Relaxed structures: R-3 CaSnO3(0001) on R-3c TeO3(0001)

3 cells of CaSnO3(0001) on 4 of TeO3(0001), with [10-10] along [11-20]; the film is strained by +2.5% and +2.5% in the plane and −2.0% along its normal. The learned potential PET-MAD placed the film on the substrate, for up to three pairs of terminations. DFT then relaxed up to 6 Å on each side of the interface, with the rest of the substrate held and the rest of the film rigid, and the same atoms of each slab alone.

The interface (24 Ca, 180 O, 24 Sn and 36 Te atoms), relaxed in r2SCAN+rVV10:
264
Lattice="-4.883 8.4577 0 -4.883 -8.4577 0 0 0 56" pbc="T T F"
O -5.441 -2.262 7.538
O -3 1.966 7.538
O -4.532 -7.328 7.91
O -2.09 -3.1 7.91
O -3.167 -3.913 8.107
O -0.726 0.316 8.107
Te -4.752 -2.859 9.089
Te -7.468 1.417 9.073
Te -2.31 1.37 9.089
Te -5.026 5.646 9.073
O -5.571 -4.357 9.944
O -3.13 -0.128 9.944
O -8.053 -0.121 10.019
O -5.611 4.107 10.019
O -5.755 1.49 10.098
O -3.314 5.719 10.098
O -3.31 -5.697 10.204
O -5.716 -1.55 10.159
O -0.869 -1.468 10.204
O -3.275 2.679 10.159
O -5.696 -6.952 10.273
O -3.254 -2.723 10.273
Te -4.872 -5.608 11.348
Te -7.309 -1.466 11.253
Te -2.43 -1.379 11.348
Te -4.868 2.763 11.253
O -6.589 -2.865 12.346
O -8.908 -1.317 12.339
O -6.467 -0.102 12.333
O -4.148 1.364 12.346
O -6.467 2.912 12.339
O -4.025 4.127 12.333
O -4.137 -7.037 12.386
O -6.47 -5.543 12.367
O -4.028 -4.254 12.37
O -1.696 -2.809 12.386
O -4.029 -1.314 12.367
O -1.586 -0.026 12.37
Te -9.749 0 13.49
Te -4.9 -0.001 13.488
Te -7.307 4.229 13.49
Te -2.459 4.228 13.488
O -5.761 -4.119 14.575
O -3.319 -2.929 14.575
O -5.57 -1.41 14.575
O -8.202 0.11 14.575
O -3.319 0.11 14.575
O -5.761 1.299 14.575
O -0.877 1.299 14.575
O -8.011 2.819 14.575
O -3.128 2.819 14.575
O -5.761 4.339 14.575
O -3.319 5.528 14.575
O -5.57 7.048 14.575
Te -4.883 -2.819 15.662
Te -7.325 1.41 15.662
Te -2.442 1.41 15.662
Te -4.883 5.639 15.662
O -4.006 -6.938 16.748
O -4.197 -4.229 16.748
O -6.447 -2.709 16.748
O -1.564 -2.709 16.748
O -4.005 -1.52 16.748
O -6.638 0 16.748
O -1.755 0 16.748
O -4.005 1.52 16.748
O -6.447 2.709 16.748
O -1.564 2.709 16.748
O -4.197 4.229 16.748
O -4.006 6.938 16.748
Te -4.883 -5.638 17.835
Te -7.325 -1.41 17.835
Te -2.442 -1.41 17.835
Te -4.883 2.819 17.835
O -5.57 -7.048 18.922
O -3.319 -5.528 18.922
O -5.761 -4.339 18.922
O -8.011 -2.819 18.922
O -3.128 -2.819 18.922
O -5.761 -1.299 18.922
O -0.878 -1.299 18.922
O -8.202 -0.11 18.922
O -3.319 -0.11 18.922
O -5.57 1.41 18.922
O -3.319 2.93 18.922
O -5.761 4.119 18.922
Te -2.442 -4.229 20.009
Te -4.883 0 20.009
Te 0 0 20.009
Te -2.442 4.229 20.009
O -4.005 -4.119 21.095
O -6.447 -2.929 21.095
O -4.197 -1.41 21.095
O -6.447 0.11 21.095
O -1.564 0.11 21.095
O -8.889 1.299 21.095
O -4.005 1.299 21.095
O -6.638 2.819 21.095
O -1.755 2.819 21.095
O -4.005 4.339 21.095
O -6.447 5.528 21.095
O -4.197 7.048 21.095
Te -4.878 -2.816 22.21
Te -7.332 1.412 22.211
Te -2.446 1.401 22.163
Te -4.881 5.642 22.226
O -5.798 -1.499 23.244
O -3.205 0.002 23.169
O -0.871 1.457 23.238
O -3.304 2.754 23.201
O -3.346 -5.748 23.329
O -5.581 -4.24 23.269
O -3.298 -2.717 23.313
O -0.896 -1.55 23.317
O -8.006 0.031 23.346
O -5.74 1.484 23.292
O -5.579 4.207 23.332
O -3.324 5.753 23.348
Te -4.804 2.77 24.346
Te -4.987 -5.694 24.376
Te -7.29 -1.385 24.449
Te -2.502 -1.302 24.386
O -4.161 -1.29 25.32
O -1.723 2.953 25.319
O -1.642 -0.093 25.423
O -4.046 1.402 25.434
O -4.143 -4.298 25.523
O -6.535 -2.809 25.513
O -8.837 -1.268 25.548
O -6.433 2.763 25.471
O -4.253 -6.913 25.633
O -6.434 -0.148 25.649
O -4.112 4.042 25.579
O -1.775 -2.73 25.704
Te -7.349 4.134 26.316
Te -7.337 -4.161 26.583
Te -4.749 0.071 26.642
Te -9.585 0.02 26.812
O -3.53 -0.72 27.74
O -6.249 -4.887 27.842
O -8.182 0.47 27.849
O -5.485 1.232 27.81
O -3.431 5.288 27.757
O -7.385 3.96 28.085
Ca -7.209 1.667 29.513
Ca -7.341 -3.937 29.777
Ca -2.575 -1.112 29.759
O -4.211 -5.808 30.699
O -2.433 -3.143 30.732
O -5.573 -2.853 30.7
O -0.743 -0.079 30.659
O -2.446 2.442 30.704
O -5.598 2.773 30.731
O -4.275 5.506 30.742
O -7.3 -0.318 30.753
O -4.28 -0.135 30.783
Sn -4.098 -3.96 31.61
Sn -8.997 -1.108 31.611
Sn -4.113 1.709 31.654
Sn -5.726 -6.773 31.808
Sn -5.741 -1.127 31.894
Sn -5.737 4.522 31.87
O -5.455 -4.973 32.889
O -4.332 -2.29 32.946
O -7.448 -1.786 32.934
O -9.224 0.543 32.912
O -2.539 1.048 32.929
O -7.438 3.868 32.936
O -5.458 6.326 32.931
O -5.446 0.675 32.971
O -4.322 3.375 32.951
Ca -7.359 -3.953 33.746
Ca -2.492 -1.122 33.738
Ca -7.377 1.692 33.716
Ca -4.112 -3.949 34.724
Ca -9 -1.132 34.724
Ca -4.119 1.693 34.745
O -4.013 -6.085 35.583
O -6.015 -2.968 35.585
O -2.317 -2.793 35.586
O -4.013 -0.446 35.583
O -1.132 -0.149 35.585
O -7.2 0.026 35.586
O -6.015 2.671 35.585
O -2.317 2.845 35.586
O -4.013 5.192 35.583
Sn -5.742 -6.767 36.518
Sn -5.742 -1.129 36.518
Sn -5.742 4.51 36.518
Sn -7.37 -3.948 36.932
Sn -2.487 -1.129 36.932
Sn -7.37 1.69 36.932
O -5.915 -5.104 37.865
O -7.096 -2.111 37.865
O -4.214 -1.81 37.866
O -5.915 0.534 37.865
O -2.213 0.709 37.865
O -9.097 1.009 37.866
O -7.096 3.528 37.865
O -4.214 3.828 37.866
O -5.915 6.173 37.865
Ca -4.113 -3.948 38.757
Ca -8.996 -1.129 38.757
Ca -4.113 1.691 38.757
Ca -5.743 -6.767 39.672
Ca -5.743 -1.128 39.672
Ca -5.742 4.51 39.672
O -3.945 -5.613 40.568
O -5.641 -3.265 40.565
O -2.76 -2.968 40.567
O -0.757 -0.446 40.565
O -7.643 -0.149 40.567
O -3.945 0.026 40.568
O -5.641 2.373 40.565
O -2.76 2.671 40.567
O -3.945 5.664 40.568
Sn -7.37 -3.948 41.499
Sn -2.486 -1.129 41.499
Sn -7.369 1.69 41.499
Sn -4.114 -3.948 41.913
Sn -8.998 -1.129 41.913
Sn -4.114 1.69 41.913
O -5.842 -4.629 42.847
O -7.543 -2.285 42.847
O -3.841 -2.111 42.847
O -2.66 0.534 42.847
O -8.724 0.709 42.847
O -5.842 1.009 42.847
O -7.543 3.354 42.847
O -3.841 3.528 42.847
O -5.842 6.647 42.847
Ca -5.741 -6.767 43.738
Ca -5.741 -1.129 43.738
Ca -5.741 4.51 43.738
Ca -7.368 -3.948 44.643
Ca -2.485 -1.129 44.643
Ca -7.368 1.69 44.643
O -4.362 -5.77 45.563
O -2.41 -3.253 45.562
O -5.567 -2.824 45.564
O -7.293 -0.434 45.562
O -4.362 -0.131 45.563
O -0.684 -0.005 45.564
O -2.41 2.385 45.562
O -5.567 2.814 45.564
O -4.362 5.507 45.563
Sn -4.112 -3.949 46.611
Sn -8.995 -1.13 46.611
Sn -4.112 1.69 46.611
Sn -5.74 -6.768 46.836
Sn -5.74 -1.129 46.836
Sn -5.74 4.509 46.836
O -5.51 -4.974 47.822
O -4.302 -2.226 47.822
O -7.408 -1.825 47.823
O -9.185 0.593 47.822
O -5.51 0.664 47.822
O -2.525 0.994 47.823
O -4.302 3.412 47.822
O -7.408 3.813 47.823
O -5.51 6.303 47.822
Ca -7.367 -3.949 48.382
Ca -2.484 -1.13 48.382
Ca -7.367 1.689 48.382

The strained slab of R-3 CaSnO3(0001) alone (24 Ca, 72 O and 24 Sn atoms), relaxed in r2SCAN+rVV10:
120
Lattice="-4.883 8.4577 0 -4.883 -8.4577 0 0 0 32" pbc="T T F"
Ca -7.415 -3.968 6.881
Ca -2.532 -1.149 6.882
Ca -7.415 1.67 6.882
O -4.398 -5.756 7.385
O -2.491 -3.282 7.385
O -5.589 -2.867 7.385
O -7.374 -0.462 7.385
O -4.399 -0.118 7.385
O -0.705 -0.048 7.385
O -2.491 2.357 7.385
O -5.588 2.771 7.385
O -4.398 5.521 7.385
Sn -4.16 -3.968 8.376
Sn -9.043 -1.149 8.376
Sn -4.159 1.67 8.376
Sn -5.787 -6.788 8.595
Sn -5.787 -1.149 8.596
Sn -5.787 4.489 8.596
O -5.547 -4.964 9.643
O -4.328 -2.269 9.643
O -7.487 -1.853 9.643
O -9.211 0.55 9.643
O -5.547 0.675 9.643
O -2.604 0.966 9.643
O -4.328 3.369 9.643
O -7.487 3.785 9.643
O -5.547 6.313 9.643
Ca -7.415 -3.968 10.585
Ca -2.532 -1.149 10.585
Ca -7.415 1.67 10.585
Ca -4.159 -3.968 11.479
Ca -9.042 -1.149 11.479
Ca -4.159 1.67 11.479
O -4.057 -6.105 12.37
O -6.06 -2.988 12.372
O -2.361 -2.813 12.373
O -4.057 -0.466 12.37
O -1.177 -0.168 12.372
O -7.244 0.006 12.373
O -6.06 2.651 12.372
O -2.361 2.825 12.373
O -4.057 5.172 12.37
Sn -5.786 -6.787 13.305
Sn -5.786 -1.149 13.305
Sn -5.786 4.49 13.305
Sn -7.414 -3.968 13.719
Sn -2.531 -1.149 13.719
Sn -7.414 1.67 13.719
O -5.959 -5.124 14.652
O -7.14 -2.131 14.652
O -4.258 -1.83 14.653
O -5.959 0.514 14.652
O -2.257 0.689 14.652
O -9.142 0.989 14.653
O -7.14 3.508 14.652
O -4.258 3.808 14.653
O -5.959 6.153 14.652
Ca -4.158 -3.968 15.544
Ca -9.041 -1.149 15.544
Ca -4.158 1.671 15.544
Ca -5.787 -6.787 16.459
Ca -5.787 -1.148 16.459
Ca -5.787 4.49 16.459
O -3.989 -5.632 17.355
O -5.685 -3.285 17.352
O -2.804 -2.988 17.354
O -0.802 -0.466 17.352
O -7.687 -0.168 17.354
O -3.989 0.006 17.355
O -5.685 2.353 17.352
O -2.804 2.651 17.354
O -3.989 5.644 17.355
Sn -7.414 -3.968 18.286
Sn -2.531 -1.149 18.286
Sn -7.414 1.671 18.286
Sn -4.159 -3.968 18.7
Sn -9.042 -1.149 18.7
Sn -4.159 1.67 18.7
O -5.886 -4.649 19.634
O -7.587 -2.305 19.634
O -3.885 -2.131 19.634
O -2.704 0.514 19.634
O -8.768 0.689 19.634
O -5.886 0.989 19.634
O -7.587 3.334 19.634
O -3.885 3.508 19.634
O -5.886 6.628 19.634
Ca -5.785 -6.787 20.525
Ca -5.785 -1.149 20.525
Ca -5.785 4.49 20.525
Ca -7.412 -3.968 21.43
Ca -2.529 -1.149 21.43
Ca -7.412 1.67 21.43
O -2.454 -3.273 22.349
O -7.337 -0.454 22.349
O -2.454 2.365 22.349
O -4.406 -5.79 22.35
O -5.612 -2.844 22.351
O -4.406 -0.151 22.35
O -0.729 -0.025 22.351
O -5.612 2.794 22.351
O -4.406 5.487 22.35
Sn -4.156 -3.969 23.398
Sn -9.039 -1.15 23.398
Sn -4.156 1.67 23.398
Sn -5.784 -6.788 23.623
Sn -5.784 -1.149 23.623
Sn -5.784 4.489 23.623
O -5.554 -4.994 24.609
O -4.346 -2.246 24.609
O -7.452 -1.845 24.61
O -9.229 0.573 24.609
O -5.554 0.645 24.609
O -2.569 0.974 24.61
O -4.346 3.393 24.609
O -7.452 3.793 24.61
O -5.554 6.283 24.609
Ca -7.411 -3.969 25.169
Ca -2.528 -1.15 25.169
Ca -7.411 1.669 25.169
